Relaxed surfaces of Dy2Ir2Sn (C2/c)

Miller indices refer to the conventional cell with roughly a = 10.1 Å, b = 5.5 Å, c = 8.0 Å, beta = 104.7°. A slab's termination, or an adsorbate's site, needn't be the most stable one. Unless it was free, the lattice is the bulk crystal's, which may come from another functional.

A (100) slab with Dy4Sn4 beyond the crystal's formula (Dy12Ir8Sn8), relaxed in r2SCAN:
28
Lattice="5.4915 0 0 0 7.9977 0 0 0 27.2016" pbc="T T F"
Sn 2.23 2.024 7.422
Sn 3.262 6.023 7.422
Dy 4.936 0.659 7.872
Dy 0.556 4.658 7.872
Ir 0.782 2.353 9.742
Ir 4.71 6.352 9.742
Dy 3.583 3.593 9.884
Dy 1.908 7.592 9.884
Sn 4.583 0.74 11.187
Sn 0.909 4.739 11.187
Ir 4.725 3.103 12.532
Ir 0.766 7.101 12.532
Dy 1.872 1.916 12.626
Dy 3.619 5.914 12.626
Dy 4.618 0.822 14.576
Dy 0.874 4.821 14.576
Ir 3.512 3.634 14.669
Ir 1.979 7.633 14.669
Sn 1.837 1.997 16.014
Sn 3.654 5.996 16.014
Dy 4.654 3.144 17.318
Dy 0.838 7.142 17.318
Ir 3.528 0.384 17.459
Ir 1.964 4.383 17.459
Dy 2.19 2.078 19.33
Dy 3.301 6.077 19.33
Sn 4.976 0.714 19.78
Sn 0.516 4.712 19.78

A (100) slab with Dy4Sn3 beyond the crystal's formula (Dy22Ir18Sn12), relaxed in r2SCAN:
52
Lattice="9.7015 0 0 3.4846 9.0541 0 0 0 27.9155" pbc="T T F"
Dy 6.833 5.88 7.906
Dy 10.732 6.382 7.888
Dy 4.505 1.725 7.95
Ir 8.493 8.043 8.031
Sn 3.87 4.893 8.881
Sn 9.161 4.014 9.044
Sn 7.107 0.403 9.062
Sn 6.097 8.674 9.125
Ir 11.268 5.356 10.402
Ir 4.738 0.866 10.473
Ir 8.817 1.85 10.549
Dy 2.026 2.489 10.53
Ir 5.698 6.34 10.463
Dy 6.377 3.375 10.619
Dy 8.712 7.009 10.62
Dy 3.261 7.886 10.573
Dy 7.062 0.465 12.55
Dy 9.341 4.129 12.509
Dy 3.918 4.982 12.474
Ir 4.49 2.177 12.599
Ir 6.866 5.694 12.604
Ir 11.079 6.661 12.557
Dy 6.256 8.702 12.559
Ir 10.005 1.149 12.653
Sn 2.189 2.596 13.928
Sn 6.483 3.359 13.987
Sn 8.783 7.128 13.953
Sn 3.374 7.88 13.963
Ir 1.807 0.261 15.311
Ir 4.182 3.778 15.316
Ir 8.369 4.805 15.263
Dy 4.754 0.973 15.441
Dy 9.033 1.826 15.406
Dy 11.311 5.489 15.366
Dy 5.901 6.306 15.356
Ir 10.78 8.347 15.359
Dy 2.295 2.579 17.297
Dy 8.896 7.123 17.342
Dy 3.445 7.999 17.295
Dy 6.647 3.465 17.385
Ir 9.557 4.104 17.366
Ir 3.935 5.088 17.442
Ir 7.106 0.599 17.513
Ir 6.459 8.669 17.452
Sn 6.06 6.335 18.79
Sn 9.212 1.941 18.871
Sn 11.267 5.552 18.854
Sn 4.802 1.061 19.034
Ir 3.663 6.966 19.885
Dy 1.839 0.074 20.009
Dy 4.167 4.23 19.965
Dy 11.127 8.626 20.028

A (100) slab with Dy4Sn4 beyond the crystal's formula (Dy20Ir16Sn12), relaxed in r2SCAN:
48
Lattice="7.9977 0 0 0 10.983 0 0 0 27.9155" pbc="T T F"
Dy 4.656 4.432 8.062
Dy 0.657 6.551 8.062
Sn 1.838 3.695 9
Sn 5.837 7.288 9
Sn 6.062 1.906 9.072
Sn 2.063 9.077 9.072
Dy 3.127 0.812 10.421
Dy 7.126 10.171 10.421
Ir 0.347 2.052 10.54
Ir 4.255 3.499 10.466
Ir 0.256 7.484 10.466
Ir 4.345 8.931 10.54
Dy 7.135 4.641 10.688
Dy 3.136 6.342 10.688
Dy 6.088 1.843 12.504
Dy 2.022 3.568 12.526
Dy 6.02 7.415 12.526
Dy 2.09 9.14 12.504
Ir 0.93 0.778 12.602
Ir 4.9 4.694 12.612
Ir 0.901 6.289 12.612
Ir 4.928 10.205 12.602
Sn 3.26 0.881 13.958
Sn 7.259 4.61 13.958
Sn 3.26 6.373 13.958
Sn 7.259 10.102 13.958
Ir 5.591 0.778 15.314
Ir 1.621 4.694 15.304
Ir 5.62 6.289 15.304
Ir 1.593 10.205 15.314
Dy 0.433 1.843 15.412
Dy 4.499 3.568 15.389
Dy 0.501 7.415 15.389
Dy 4.431 9.14 15.412
Dy 7.384 4.641 17.228
Dy 3.385 6.342 17.228
Ir 6.174 2.052 17.375
Ir 2.266 3.499 17.45
Ir 6.265 7.484 17.45
Ir 2.176 8.931 17.375
Dy 3.394 0.812 17.494
Dy 7.392 10.171 17.494
Sn 0.459 1.906 18.844
Sn 4.458 9.077 18.844
Sn 4.683 3.695 18.915
Sn 0.684 7.288 18.915
Dy 1.865 4.432 19.853
Dy 5.864 6.551 19.853
